Relaxed point defects in Hf3C2N (P-3m1)

Each is one defect in a periodic cell, named by the atoms that it adds and removes. Nearby atoms may have rearranged, and its site needn't be the most stable one. Unless it was free, the lattice is the bulk crystal's, which may come from another functional.

One interstitial Cu atom (C24CuHf36N12), relaxed in r2SCAN with the lattice free:
73
Lattice="-3.2773 -5.6765 8.0194 -6.5546 0 -8.0194 3.2773 -5.6765 -8.0194" pbc="T T T"
N -3.285 -5.683 -12.049
N -4.909 -2.852 -12.028
Hf -1.637 -4.734 -10.998
Hf -3.274 -7.592 -10.642
Hf -4.935 -4.728 -10.644
C -4.951 -6.646 -9.402
C -1.635 -6.645 -9.419
C -3.293 -3.78 -9.419
Cu -1.637 -4.734 -8.693
Hf -4.951 -8.553 -8.022
Hf -4.915 -2.847 -8.018
Hf -3.52 -5.818 -7.929
Hf 0.244 -5.822 -7.929
C -4.914 -10.41 -6.65
C -6.579 -7.577 -6.64
C -3.294 -7.581 -6.624
C 0.019 -7.591 -6.618
C -4.94 -4.74 -6.618
C -1.637 -4.734 -6.629
C 1.657 -4.745 -6.624
C -6.536 -1.915 -6.64
C -3.275 -1.875 -6.624
Hf -6.576 -9.453 -5.423
Hf -3.255 -9.45 -5.423
Hf -1.632 -6.623 -5.376
Hf -6.552 -3.798 -5.371
Hf -3.276 -3.794 -5.376
Hf -0.003 -3.785 -5.376
Hf -4.913 -0.975 -5.423
Hf -4.959 -6.652 -5.341
Hf 1.685 -6.651 -5.341
N -4.913 -8.509 -4.03
N -1.648 -8.518 -4.009
N 1.631 -8.517 -3.998
N -6.548 -5.672 -3.998
N -3.276 -5.672 -4.011
N -0.005 -5.684 -4.011
N -4.909 -2.832 -4.009
N -1.63 -2.846 -4.011
Hf -1.621 -10.399 -2.622
Hf -6.571 -7.564 -2.622
Hf -3.26 -7.558 -2.625
Hf -0.006 -7.574 -2.637
Hf -8.192 -4.734 -2.643
Hf -4.912 -4.726 -2.637
Hf -1.637 -4.734 -2.632
Hf -3.271 -1.916 -2.625
Hf 0.007 -1.901 -2.637
C -3.261 -9.453 -1.4
C -0.005 -9.47 -1.38
C -8.183 -6.629 -1.38
C -4.913 -6.585 -1.383
C -1.647 -6.625 -1.379
C -6.554 -3.779 -1.38
C -3.27 -3.779 -1.379
C 0.006 -3.797 -1.379
C -1.602 -0.971 -1.383
Hf -1.641 -8.515 0.001
Hf -9.782 -5.694 -0.003
Hf -0.049 -5.694 0.013
Hf -6.565 -5.631 -0.003
Hf -3.262 -5.629 0.013
Hf -1.6 -2.879 0.013
Hf -4.91 -2.84 0.001
Hf -4.912 -8.237 0.091
C -3.268 -7.547 1.401
C -4.906 -4.709 1.38
C -1.637 -4.734 1.394
Hf -1.647 -6.622 2.649
Hf -3.267 -3.782 2.649
Hf -4.915 -6.574 2.678
N -6.546 -5.686 3.99
N -3.271 -5.689 4.022
